Relaxed structures: I41/amd YSi2(001) on Fm-3m Al(100)

1 cell of YSi2(001) on 2 of Al(100), with [100] along [001]; the film is strained by +0.6% and +0.6% in the plane and −0.8% along its normal. The learned potential PET-MAD placed the film on the substrate, for up to three pairs of terminations. DFT then relaxed up to 6 Å on each side of the interface, with the rest of the substrate held and the rest of the film rigid, and the same atoms of each slab alone.

The interface (12 Al, 8 Si and 4 Y atoms), relaxed in r2SCAN+rVV10:
24
Lattice="2.8127 2.8127 0 -2.8127 2.8127 0 0 0 38.4" pbc="T T F"
Al -1.409 4.216 6.901
Al 1.404 4.216 6.901
Al -0.002 2.811 8.93
Al 2.81 2.811 8.93
Al 1.406 1.406 10.944
Al 1.406 4.219 10.944
Al 0 0.002 12.996
Al 0 2.815 13.006
Al 1.406 1.41 14.991
Al -1.407 1.41 15.054
Al 0 0.006 17.026
Al 0 2.818 17.039
Si 1.407 1.414 18.716
Y -1.405 1.417 19.952
Si 1.409 1.419 21.09
Si 0.003 0.013 22.353
Y 0.004 2.829 23.523
Si 0.001 0.018 24.779
Si -1.398 1.432 26.011
Y 1.413 1.431 27.126
Si -1.398 1.43 28.314
Si 0.004 2.841 29.549
Y 0.008 0.023 30.748
Si 0.005 2.832 31.832

The strained slab of I41/amd YSi2(001) alone (8 Si and 4 Y atoms), relaxed in r2SCAN+rVV10:
12
Lattice="2.8127 2.8127 0 -2.8127 2.8127 0 0 0 25.92" pbc="T T F"
Si 1.407 1.432 6.545
Y -1.407 1.434 7.628
Si 1.405 1.435 8.807
Si 0.004 0.025 10.063
Y 0.003 2.838 11.267
Si 0 0.023 12.339
Si -1.399 1.438 13.571
Y 1.413 1.437 14.685
Si -1.398 1.436 15.874
Si 0.003 2.847 17.109
Y 0.007 0.029 18.308
Si 0.005 2.838 19.392
